Relaxed structures: BeV on amorphous SiO2

The learned potential PET-MAD made the oxide and the electrode by melting and quenching. DFT then relaxed the atoms toward forces of 0.1 eV/Å.

A periodic stack of oxide and electrode (Be56O68Si34V55), relaxed in r2SCAN:
213
Lattice="10.5 0 0 0 10.5 0 0 0 27.0245" pbc="T T T"
O 6.138 4.411 -0.001
Si 1.136 5.849 0.043
O 1.788 1.6 0.296
Si 0.85 2.935 0.425
O 5.105 7.731 0.641
O 7.624 9.535 0.731
O 1.393 4.41 0.754
O 1.357 9.528 0.837
O 0.836 6.954 1.179
Si 6.208 4.999 1.474
O 7.487 6.089 1.544
O 10.26 2.659 1.601
Si 1.543 8.246 1.836
O 4.753 5.572 1.917
Si 4.55 7.192 2.062
O 3.056 7.796 2.204
Si 7.887 9.924 2.288
O 9.452 10.375 2.38
O 6.838 0.615 2.741
O 6.916 4.096 2.667
Si 8.04 5.299 2.896
O 9.562 4.784 2.99
Si 10.237 3.31 3.085
O 0.789 8.665 3.211
O 5.405 7.581 3.379
O 7.686 8.741 3.391
O 1.347 0.722 3.486
Si 0.123 10.117 3.488
O 1.271 3.342 3.675
O 9.399 2.398 4.1
O 7.732 6.254 4.143
Si 6.816 7.623 4.212
Si 6.462 1.012 4.273
Si 1.655 1.978 4.486
O 5.584 2.375 4.566
O 9.914 10.265 4.927
O 5.576 10.285 4.967
O 3.133 2.007 5.092
O 7.745 1.102 5.188
Si 9.374 1.279 5.348
O 0.63 1.821 5.749
Si 4.519 2.453 5.787
O 6.587 7.707 5.807
Si 5.538 10.193 6.6
O 4.309 3.72 6.794
O 5.06 1.327 6.921
O 9.261 1.371 7.025
V 10.005 6.547 7.15
O 7.094 10.298 7.309
V 6.518 6.994 7.567
V 0.622 2.002 7.709
Be 4.143 8.671 7.829
Be 3.208 3.55 7.927
V 0.497 5.178 8.021
Si 8.1 0.953 8.193
V 3.314 6.124 8.202
Be 1.351 7.528 8.299
V 1.815 9.95 8.328
Be 5.61 1.854 8.392
V 5.576 4.543 8.627
V 8.326 5.272 8.604
V 6.293 8.949 8.587
Be 10.164 8.898 8.596
Be 2.518 1.493 8.831
Be 7.365 2.966 8.829
Be 8.38 7.626 8.867
Be 9.608 3.228 9.215
Be 4.189 10.425 9.298
V 1.625 3.573 9.547
Be 10.25 6.848 9.461
Be 5.044 7.086 9.463
V 0.127 0.726 9.674
V 3.01 8.183 9.811
Be 8.468 9.871 9.844
Be 3.815 2.516 10.042
Be 1.707 6.094 9.984
Be 6.413 0.127 10.118
Be 6.617 5.953 10.204
V 3.815 5.026 10.251
Be 0.92 8.982 10.329
Be 5.902 2.727 10.41
Be 10.314 5.025 10.462
Be 9.408 8.259 10.565
V 8.284 1.601 10.651
V 7.965 4.092 10.822
Be 8.702 6.368 10.818
V 7.019 8.191 10.827
V 2.577 0.354 10.943
Be 4.884 0.955 11.182
V 4.744 9.053 11.239
V 10.307 2.857 11.432
Be 5.72 4.501 11.601
Be 5.186 6.704 11.698
Be 2.089 2.539 11.812
Be 3.075 6.911 11.807
V 0.552 7.138 11.846
V 1.806 4.827 12.048
V 9.924 9.728 12.097
Be 0.792 0.957 12.306
V 7.216 10.246 12.285
V 4.295 2.794 12.422
Be 8.73 7.772 12.592
V 2.094 9.184 12.559
V 6.543 1.951 12.726
V 7.266 5.941 12.66
V 9.605 5.274 12.85
Be 8.508 3.183 12.909
Be 9.126 1.199 13.025
V 6.437 8.369 13.279
V 4.433 10.348 13.283
V 4.193 5.202 13.365
Be 4.164 7.837 13.505
V 2.595 1.075 13.76
V 0.297 2.898 13.757
Be 2.581 3.432 13.837
Be 2.339 6.815 13.772
V 6.487 4.15 13.975
V 0.165 7.858 14.111
Be 1.044 5.233 14.236
V 0.339 0.106 14.494
V 8.49 9.55 14.499
Be 6.288 0.363 14.636
Be 5.897 6.48 14.662
V 8.208 6.975 14.826
V 4.918 2.509 14.857
V 8.878 4.17 15.015
V 8.045 1.816 15.128
V 2.445 9.009 15.068
Be 1.698 2.349 15.545
Be 3.938 6.79 15.466
Be 3.991 0.249 15.645
V 5.655 8.754 15.572
V 2.823 4.511 15.844
Be 10.229 6.008 15.766
Be 0.534 4.059 15.938
Be 5.104 4.98 15.874
Be 1.764 6.782 15.92
Be 10.239 2.154 16.249
Be 7.206 5.347 16.192
V 10.402 8.429 16.235
Be 6.683 3.403 16.396
Be 9.479 0.165 16.468
Be 7.395 10.453 16.468
V 1.563 0.205 16.603
Be 3.329 1.996 16.649
Be 7.878 8.474 16.711
V 5.646 1.351 16.919
V 5.934 6.997 17.095
V 3.842 8.663 17.065
Be 8.69 6.537 17.189
Be 4.494 3.575 17.309
V 9.176 4.2 17.299
V 8.186 1.967 17.534
V 3.311 5.936 17.69
V 1.611 3.255 17.815
V 0.903 5.534 17.813
Be 5.95 9.58 17.806
V 1.968 8.265 17.907
Be 3.621 0.317 17.951
Be 6.784 4.457 18.271
O 1.923 6.619 19.233
Si 9.936 3.363 19.319
O 0.915 2.511 19.748
O 6.941 4.713 19.711
O 9.282 3.78 20.765
Si 1.981 6.644 20.891
Si 7.902 4.663 20.976
O 2.297 0.448 21.095
Si 1.269 1.738 21.171
O 2.493 8.184 21.223
O 2.915 5.374 21.371
O 8.386 6.155 21.402
O 9.5 8.558 21.364
O 10.326 0.961 21.456
O 0.526 6.43 21.549
Si 9.583 7.04 22.008
Si 2.248 9.592 22.03
O 1.959 2.928 22.117
Si 9.876 9.99 22.082
O 7.102 3.955 22.186
Si 3.049 4.144 22.48
O 4.525 3.43 22.581
O 0.79 9.561 22.777
O 8.482 10.263 22.84
Si 6.063 3.183 23.123
O 6.551 1.605 23.271
O 3.274 9.773 23.268
O 9.479 6.947 23.635
Si 7.848 0.821 23.876
O 2.816 4.961 23.896
O 9.077 1.85 24.201
O 2.327 7.629 24.329
O 6.213 3.792 24.603
Si 2.782 9.172 24.703
Si 3.074 6.259 24.844
O 4.64 6.624 25.115
Si 9.205 6.652 25.215
O 7.619 0.029 25.282
O 8.025 5.534 25.43
O 1.679 10.146 25.382
O 6.514 8.294 25.614
Si 9.422 2.086 25.762
Si 7.193 4.183 25.816
O 4.001 9.092 25.752
O 10.493 5.98 25.939
O 8.979 8.131 25.894
O 0.166 3.092 25.978
Si 5.049 7.894 26.066
Si 7.744 9.161 26.179
O 8.12 2.917 26.306
O 2.556 6.069 26.353
O 10.01 0.685 26.468
Si 1.078 0.212 26.781

A periodic stack of oxide and electrode (Be56O68Si34V55), relaxed in r2SCAN:
213
Lattice="10.5 0 0 0 10.5 0 0 0 25.114" pbc="T T T"
Si 6.441 5.021 0.336
Si 3.64 6.036 0.272
O 8.917 2.893 0.504
O 2.857 4.654 0.642
O 5.168 5.899 0.73
O 5.31 9.783 0.746
O 7.874 10.05 0.839
Si 0.124 7.193 0.857
O 8.999 7.27 0.912
Si 4.005 0.262 0.99
O 0.503 5.623 1.005
O 3.014 7.249 1.08
O 2.711 9.872 1.346
O 0.871 2.975 1.363
Si 1.506 4.476 1.532
O 7.481 5.099 1.568
Si 9.853 2.523 1.774
O 0.831 8.125 2
Si 2.431 8.421 1.99
Si 8.17 6.474 2.063
O 9.668 0.94 2.178
O 4.163 1.358 2.213
Si 8.199 0.192 2.302
O 7.227 1.446 2.658
O 7.001 7.382 2.698
O 9.384 3.486 2.983
O 1.788 4.666 3.116
O 9.314 6.201 3.154
O 5.63 3.305 3.404
O 3.24 8.367 3.358
O 7.916 9.645 3.517
Si 4.408 2.197 3.594
Si 6.782 2.26 3.977
Si 7.14 8.282 4.044
O 3.084 2.766 4.316
Si 9.41 3.548 4.603
Si 1.907 3.913 4.554
O 5.608 8.404 4.614
O 5.502 1.36 4.67
Si 9.428 6.491 4.739
Si 3.965 8.609 4.769
O 8.036 2.656 4.925
O 0.479 3.147 4.939
O 0.449 6.923 5.027
O 8.199 7.528 5.055
O 3.771 10.166 5.223
O 9.162 4.977 5.353
O 2.26 5.065 5.646
O 3.065 7.629 5.746
Be 5.006 0.408 6.007
Si 1.672 6.63 6.147
V 2.453 0.25 6.718
Be 0.372 9.55 7.406
V 2.538 8.77 7.529
Be 6.131 8.817 7.523
Be 5.139 2.206 7.951
V 6.981 0.327 8.133
V 0.315 2.25 8.122
V 10.15 4.756 8.093
Be 0.729 7.125 8.096
Be 2.956 2.31 8.234
V 2.07 4.942 8.226
V 4.394 0.048 8.385
Be 7.484 5.051 8.351
Be 4.54 7.93 8.563
Be 9.607 0.15 8.685
V 4.754 5.25 8.724
V 8.504 8.507 8.734
Be 6.506 6.992 8.886
V 1.538 0.546 8.963
Be 6.786 3.066 8.977
Be 2.574 7.213 9.313
Be 8.318 1.641 9.5
Be 8.669 6.22 9.591
V 0.62 8.957 9.688
Be 6.077 9.056 9.657
V 9.148 3.858 9.798
V 1.46 3.316 9.891
V 4.421 3.421 9.959
V 5.902 1.053 10.17
Be 3.272 1.397 10.332
V 0.508 5.782 10.251
V 3.48 9.342 10.291
Be 2.926 5.499 10.392
V 6.545 5.034 10.474
V 8.225 9.909 10.503
V 10.286 1.365 10.685
V 4.727 7.246 10.709
Be 9.594 7.773 10.948
V 7.34 7.414 11.141
V 7.41 2.795 11.36
Be 1.708 10.445 11.39
V 1.728 7.794 11.49
Be 4.592 5.094 11.698
Be 0.051 3.636 11.9
V 8.857 5.379 11.933
Be 3.904 0.477 12.073
V 5.881 9.349 12.14
Be 10.377 9.574 12.178
V 2.429 4.259 12.255
V 4.523 2.86 12.413
V 8.221 0.732 12.506
Be 5.867 1.074 12.516
V 2.034 2.097 12.555
Be 3.283 6.508 12.657
Be 0.708 5.776 12.813
V 5.709 6.904 12.871
Be 9.991 7.493 12.99
V 6.685 4.576 13.051
V 8.167 8.95 13.095
V 3.832 8.857 13.176
V 10.464 1.318 13.305
Be 8.738 3.122 13.294
Be 1.895 10.338 13.542
Be 7.956 6.707 13.667
Be 4.349 5.05 13.773
Be 6.707 2.222 13.922
V 1.693 7.88 13.866
Be 6.533 0.102 14.284
V 0.447 3.699 14.318
Be 2.22 5.462 14.334
V 4.157 0.953 14.443
Be 8.67 4.912 14.386
Be 2.998 3.379 14.467
Be 6.36 8.395 14.531
Be 5.28 3.489 14.831
V 4.033 7.32 14.944
V 10.105 9.728 14.87
V 10.337 6.388 15.09
V 8.789 1.601 15.25
V 1.609 1.473 15.341
Be 7.319 3.669 15.342
V 6.224 5.941 15.251
Be 8.41 7.809 15.339
Be 2.588 9.56 15.387
Be 7.673 9.738 15.809
Be 2.003 6.528 15.994
Be 0.929 8.231 16.065
V 5.052 9.503 16.131
Be 9.589 4.351 16.228
V 3.937 5.115 16.158
V 6.339 1.484 16.447
V 3.976 2.476 16.463
V 1.569 4.228 16.478
Be 8.215 5.939 16.526
Be 10.467 2.524 16.716
Be 6.857 7.874 16.715
Be 3.235 0.345 16.937
Be 0.997 10.201 16.936
Be 8.192 3.022 17.085
V 5.848 4.206 17.188
Be 4.944 7.04 17.197
V 9.532 8.736 17.227
V 9.14 0.473 17.258
V 0.173 6.311 17.346
V 2.754 8.085 17.549
Be 2.026 2.032 17.709
Be 7.048 9.681 17.907
Be 3.347 3.925 18.025
V 2.725 6.229 18.235
Be 4.556 2.033 18.46
O 7.286 0.631 18.58
O 9.398 1.545 19.515
O 1.819 1.574 19.739
Si 6.896 8.378 19.733
O 6.414 6.796 19.796
Si 7.824 1.295 19.951
O 4.544 2.109 20.108
O 1.576 5.748 20.078
O 7.072 2.714 20.237
Si 0.269 1.834 20.306
Si 3.042 1.903 20.808
O 0.208 3.402 20.78
O 5.357 4.645 20.81
O 5.85 9.286 20.813
Si 5.676 3.077 20.936
O 8.053 8.465 21.034
Si 1.447 4.385 21.102
Si 6.258 5.969 21.159
O 7.701 0.535 21.391
O 2.71 3.394 21.365
Si 1.641 6.75 21.444
O 3.136 7.327 21.431
O 0.279 0.783 21.51
O 7.67 5.38 21.717
O 0.643 7.936 21.846
Si 7.121 9.554 21.83
O 3.279 0.811 21.945
O 5.556 6.927 22.284
O 1.343 5.411 22.37
O 5.444 2.617 22.468
Si 4.108 7.505 22.717
Si 0.178 0.423 23.06
Si 8.403 5.629 23.141
O 9.036 7.082 23.125
O 7.845 2.739 23.237
Si 10.229 8.118 23.191
O 3.931 9.054 23.231
O 9.683 9.657 23.258
Si 3.156 10.489 23.341
O 6.861 9.413 23.46
O 9.537 4.516 23.552
O 1.576 10.333 23.596
O 10.294 1.826 23.762
Si 6.354 2.536 23.804
O 3.572 6.463 23.834
Si 9.216 2.999 24.036
O 7.215 5.672 24.213
O 6.343 1.148 24.544
O 0.586 7.764 24.521
O 3.696 0.863 24.609
Si 6.62 10.128 24.92
O 5.921 3.58 24.952

A periodic stack of oxide and electrode (Be56O68Si34V55), relaxed in r2SCAN:
213
Lattice="10.5 0 0 0 10.5 0 0 0 27.0984" pbc="T T T"
O 6.386 7.719 0.042
O 4.991 5.454 0.132
Si 3.132 8.632 0.376
Si 4.913 3.897 0.567
O 9.056 4.187 0.81
Si 10.401 5.112 0.838
O 6.431 3.433 0.857
Si 5.434 6.79 0.931
O 7.048 10.069 1.149
O 1.251 4.275 1.169
O 4.106 7.663 1.246
O 2.704 9.867 1.325
Si 7.855 3.435 1.609
O 1.999 1.875 1.797
O 8.293 1.895 1.791
O 3.865 3.817 1.815
O 10.159 6.208 2.007
Si 2.303 3.439 2.063
Si 7.772 0.447 2.277
O 6.279 6.352 2.252
Si 2.316 0.433 2.456
O 9.041 10.085 2.738
O 7.567 4.157 3.048
O 1.071 10.389 3.314
O 3.503 0.694 3.532
O 6.741 0.679 3.499
Si 7.047 5.632 3.483
O 2.078 3.804 3.63
Si 9.962 6.601 3.557
O 10.389 8.12 3.799
Si 10.203 9.697 3.765
O 8.389 6.418 3.963
O 4.675 7.867 4.212
O 0.527 5.775 4.456
O 10.326 2.204 4.733
O 5.917 5.55 4.683
Si 1.82 4.891 4.796
Si 6.496 0.712 5.092
Si 3.626 0.825 5.139
O 3.206 5.714 5.058
Si 4.631 6.454 5.053
O 9.757 10.196 5.256
O 5.098 1.493 5.399
Si 4.89 8.816 5.543
O 6.273 9.651 5.572
Si 9.411 1.205 5.702
O 7.814 1.417 5.767
O 2.345 1.57 5.787
O 3.653 9.814 5.756
Si 0.997 2.454 5.885
O 1.408 3.989 6.092
O 4.842 7.401 6.481
O 10.395 1.738 6.982
Be 4.682 7.27 8.108
Be 9.254 8.465 8.265
Be 10.21 1.547 8.604
Be 4.646 1.795 8.864
V 6.877 3.327 8.871
Be 0.072 6.803 8.941
Be 2.736 8.524 8.992
V 2.231 0.642 9.064
Be 6.527 0.774 9.184
Be 6.237 6.067 9.218
Be 8.476 6.385 9.154
Be 8.655 10.406 9.184
V 6.886 8.454 9.397
V 4.606 4.235 9.474
V 10.052 4.094 9.602
Be 2.017 3.236 9.708
Be 1.824 5.407 9.907
V 0.75 9.72 9.853
V 4.411 10.112 9.867
V 4.041 6.946 10.241
Be 1.426 7.447 10.309
V 8.277 2.087 10.363
V 9.346 8.371 10.431
Be 3.519 2.025 10.581
V 7.715 4.607 10.629
V 0.394 1.766 10.735
V 5.829 2.466 11.012
Be 9.397 0.092 11.079
V 10.084 5.839 11.083
V 7.067 10.103 11.133
Be 5.671 5.572 11.166
V 7.219 7.306 11.255
Be 2.425 0.515 11.409
V 3.658 4.393 11.388
V 2.922 8.849 11.422
Be 1.129 4.084 11.535
Be 5.255 8.569 11.52
Be 9.597 3.443 11.955
Be 0.564 8.134 12.107
V 4.848 0.339 12.233
Be 2.102 2.418 12.221
V 2.041 6.274 12.244
Be 9.099 1.388 12.598
Be 7.48 3.113 12.608
Be 3.963 2.435 12.656
Be 5.736 4.467 12.82
V 4.393 6.659 12.805
V 0.544 10.363 12.797
Be 8.559 4.96 12.935
V 8.864 9.213 12.86
Be 7.059 1.091 13.205
Be 9.551 6.903 13.207
Be 0.217 4.664 13.368
V 7.031 6.648 13.53
V 6.594 9.067 13.477
Be 2.266 8.275 13.568
Be 4.194 8.869 13.576
V 2.845 4.489 13.676
V 2.825 0.299 13.78
V 0.559 2.193 13.897
V 5.366 2.667 14.266
Be 1.033 6.242 14.418
V 8.912 2.999 14.543
Be 7.145 4.444 14.489
V 0.25 8.562 14.604
Be 2.906 2.439 14.696
V 5.445 0.028 14.786
V 8.823 0.242 14.799
Be 5.16 5.288 14.786
V 9.284 5.627 15.166
V 3.168 6.788 15.205
Be 0.8 0.21 15.282
V 5.493 7.767 15.314
V 8.296 8.13 15.393
Be 6.966 1.689 15.691
V 1.015 4.057 15.688
V 3.026 9.472 15.701
Be 7.031 6.01 15.985
Be 10.214 1.841 16.066
V 4.48 1.164 16.32
V 3.723 3.905 16.334
V 0.403 7.32 16.422
V 6.197 3.788 16.578
V 1.939 1.658 16.739
V 8.591 4.133 16.814
V 9.532 9.889 16.958
V 6.867 10.039 16.981
Be 2.17 5.697 17.069
V 4.688 6.146 17.116
V 4.588 8.875 17.233
Be 1.281 9.551 17.321
Be 8.771 6.599 17.4
Be 6.686 7.557 17.351
Be 2.53 7.735 17.444
V 8.465 1.623 17.515
Be 0.067 5.29 17.577
Be 10.476 3.057 17.738
Be 3.054 0.038 18.041
Be 6.16 1.841 17.964
V 2.216 3.561 18.116
Be 6.954 5.566 18.1
Be 0.267 0.978 18.26
Be 8.229 8.512 18.258
Be 3.943 1.967 18.44
Be 10.436 7.977 18.546
V 5.094 3.987 18.669
Be 5.16 0.215 18.773
Be 6.196 8.819 18.964
V 7.617 0.318 19.146
V 7.704 3.327 19.055
O 0.243 7.609 20.08
V 5.613 2.57 20.171
O 0.705 1.999 20.688
O 0.382 4.869 20.678
O 8.919 3.221 21.081
Si 10.417 6.326 21.187
O 1.728 9.896 21.231
Si 0.009 3.377 21.283
Si 7.713 2.029 21.393
Si 0.781 8.566 21.384
O 8.486 0.608 21.705
O 5.418 3.723 21.666
Si 1.428 0.961 21.753
O 8.911 6.309 21.776
O 9.869 9.047 21.959
O 0.981 7.121 22.193
O 2.638 1.899 22.318
O 3.561 7.303 22.397
O 6.413 7.331 22.361
Si 9.463 10.387 22.746
O 0.61 3.481 22.814
O 2.894 4.708 22.811
O 7.298 2.443 22.944
Si 7.707 6.468 22.887
O 0.346 0.719 22.957
Si 6.25 3.688 23.036
Si 2.202 3.276 23.148
Si 5.012 7.585 23.145
O 7.167 5.016 23.315
Si 3.174 6.133 23.53
O 4.993 9.076 23.764
O 4.673 6.37 24.229
O 8.279 7.28 24.18
O 8.883 9.896 24.156
O 5.261 3.399 24.292
O 2.642 2.93 24.661
O 2.085 6.358 24.715
O 4.351 0.925 24.799
Si 9.087 8.474 24.92
O 0.14 8.055 25.027
Si 4.17 2.506 25.057
Si 4.861 9.939 25.12
Si 1.077 6.993 25.806
O 6.321 10.005 25.798
O 3.844 9.21 26.149
O 8.575 8.777 26.427
O 0.149 5.853 26.519
O 4.3 2.854 26.619
Si 7.089 9.151 26.924
O 1.856 7.766 27.001

A periodic stack of oxide and electrode (Be56O68Si34V55), relaxed in r2SCAN:
213
Lattice="10.5 0 0 0 10.5 0 0 0 27.6698" pbc="T T T"
O 4.621 2.077 0.068
O 5.231 9.412 0.125
O 7.648 8.991 0.894
Si 9.052 8.2 1.034
O 2.531 0.79 1.106
Si 6.264 9.704 1.339
Si 5.341 2.135 1.513
O 9.198 6.643 1.5
O 6.301 0.834 1.596
O 5.898 3.652 1.93
O 0.205 0.596 2.262
O 1.355 6.617 2.254
O 9.792 8.816 2.325
Si 1.72 1.12 2.462
O 3.485 4.984 2.459
O 10.225 4.589 2.6
Si 10.298 6.196 2.629
O 4.143 2.321 2.66
O 5.845 9.034 2.73
O 1.386 2.648 2.922
Si 4.578 3.895 2.93
Si 2.743 6.325 3.044
O 3.851 7.492 3.032
Si 9.846 10.134 3.225
O 8.363 0.272 3.493
Si 0.13 3.416 3.619
O 2.441 0.3 3.659
Si 5.138 8.094 3.821
O 9.221 2.672 3.96
O 9.996 6.69 4.15
O 6.158 6.938 4.385
O 4.904 4.231 4.488
Si 8.261 1.502 4.555
O 2.351 6.145 4.606
O 0.005 9.911 4.676
O 6.669 1.839 4.819
O 0.762 4.03 4.983
O 4.752 8.954 5.109
Si 2.571 0.741 5.21
O 3.869 1.748 5.211
O 1.172 1.381 5.748
Si 1.653 5.164 5.675
Si 9.634 6.74 5.732
Si 5.37 1.703 5.784
O 8.18 5.944 5.851
Si 6.713 6.658 5.904
O 8.943 1.062 5.96
Si 10.429 0.301 6.098
Si 4.593 4.439 6.062
O 2.881 10.057 6.258
O 3.003 4.537 6.408
O 9.433 8.18 6.358
O 0.498 6.025 6.526
O 5.534 5.656 6.623
Si 4.363 9.414 6.645
O 5.419 0.385 6.735
O 5.32 3.079 6.762
O 6.738 7.978 6.806
V 9.021 9.332 7.809
Be 0.395 0.069 8.357
Be 5.269 0.456 8.42
Be 5.661 2.893 8.388
V 6.199 8.322 8.568
V 0.557 6.541 8.753
Be 8.261 2.141 9.034
V 5.342 5.863 8.964
Be 7.331 0.136 9.108
Be 8.836 7.443 9.103
V 3.705 8.912 9.078
Be 2.986 6.414 9.189
Be 2.587 4.238 9.466
Be 10.369 8.788 9.572
Be 9.142 5.559 9.725
V 3.556 1.411 10.034
Be 9.678 3.646 10.031
V 7.165 4.138 10.035
V 9.438 0.456 10.123
Be 4.673 3.751 10.09
Be 1.607 10.276 10.074
Be 7.278 6.587 10.23
V 6.308 1.855 10.317
Be 5.535 10.036 10.313
V 0.915 2.057 10.352
V 1.804 7.825 10.539
V 7.821 8.888 10.531
V 4.951 7.642 10.685
V 0.892 5.367 10.791
Be 3.698 5.484 10.95
Be 8.573 2.474 11.308
Be 5.882 5.501 11.29
V 9.53 7.255 11.48
V 3.347 9.651 11.499
V 2.618 3.234 11.625
V 0.228 9.506 11.845
V 7.503 0.346 11.927
V 8.418 4.894 11.907
V 4.597 1.172 12.006
Be 0.038 3.414 12.195
V 1.738 1.039 12.427
Be 9.823 1.208 12.383
Be 3.12 7.347 12.358
Be 5.681 9.357 12.367
V 4.794 3.72 12.49
Be 1.059 7.186 12.566
V 7.035 7.389 12.61
Be 6.971 2.681 12.652
Be 2.461 5.433 12.68
Be 4.768 6.239 12.759
Be 8.736 9.191 12.908
Be 0.012 5.508 13.161
Be 1.939 8.874 13.377
V 6.506 5.006 13.773
Be 3.337 10.41 13.872
Be 0.189 2.166 13.979
Be 3.579 2.232 13.986
V 4.393 8.17 14.046
V 5.775 0.589 14.053
V 8.9 3.653 14.108
Be 8.529 6.211 14.072
V 8.198 0.973 14.193
V 1.664 3.917 14.255
V 10.188 7.957 14.272
V 0.138 10.371 14.499
V 3.997 5.003 14.575
V 1.869 6.662 14.698
V 7.246 9.001 14.683
V 5.938 2.926 14.884
Be 10.253 5.583 15.298
V 1.816 1.474 15.505
V 6.268 6.891 15.522
Be 4.062 0.812 15.59
Be 9.751 1.821 15.749
V 2.296 9.129 15.818
V 4.884 9.123 15.966
V 7.965 4.721 16.063
Be 7.813 2.308 16.153
Be 3.72 6.954 16.209
V 3.685 2.934 16.32
V 0.554 3.632 16.367
Be 2.612 5.054 16.443
V 8.858 7.315 16.36
Be 0.114 8.905 16.447
V 8.688 10.196 16.426
V 6.155 0.637 16.544
V 5.243 4.893 16.615
V 1.226 6.922 17.076
V 0.421 0.614 17.263
Be 6.969 8.675 17.306
V 3.025 0.223 17.535
Be 9.877 5.429 17.605
V 6.269 3.022 17.803
V 7.489 6.116 17.816
Be 5.243 7.289 17.787
Be 8.855 1.704 17.856
Be 3.312 8.271 17.891
Be 2.098 2.463 18.047
Be 8.637 3.72 18.025
Be 3.368 6.071 18.19
Be 1.259 9.098 18.241
Be 1.64 4.617 18.277
V 9.302 8.508 18.292
Be 5.158 9.541 18.312
V 4.511 1.561 18.357
Be 3.782 3.986 18.449
Be 0.087 2.828 18.478
V 7.159 0.302 18.743
Be 5.412 5.445 18.881
Be 6.662 7.977 19.322
Be 1.299 0.937 19.385
Si 0.279 9.284 20.335
O 7.442 0.236 20.567
O 0.577 0.535 20.756
O 6.771 8.198 21.019
O 9.363 9.004 21.219
O 1.474 8.8 21.349
Si 7.84 9.507 21.485
O 5.191 6.05 21.738
O 2.629 6.516 21.749
O 4.206 8.544 21.805
O 0.973 2.781 22.034
Si 5.542 7.63 21.997
Si 2.648 8.093 22.128
Si 0.567 1.229 22.235
O 3.231 4.107 22.372
Si 3.776 5.616 22.453
Si 1.792 3.755 23.047
O 9.698 0.983 23.124
O 7.511 9.748 23.061
O 1.467 0.434 23.374
O 0.928 5.069 23.522
O 6.07 7.729 23.521
O 2.444 8.201 23.748
O 3.919 6.068 24.022
Si 6.822 8.938 24.292
Si 0.136 0.366 24.368
O 2.09 2.947 24.408
Si 3.084 7.195 24.859
O 10.29 9.404 24.919
Si 0.638 5.591 25.06
O 9.951 6.698 25.123
O 5.758 9.786 25.181
O 7.937 8.351 25.297
O 0.207 1.48 25.553
Si 9.503 8.176 25.648
Si 1.162 2.797 25.725
O 1.936 6.371 25.652
O 0.365 4.214 25.912
O 3.933 8.058 25.927
Si 4.604 9.489 26.303
O 3.479 0.174 26.351
O 2.173 2.512 26.929
O 9.746 8.32 27.242
Si 3.192 1.37 27.424
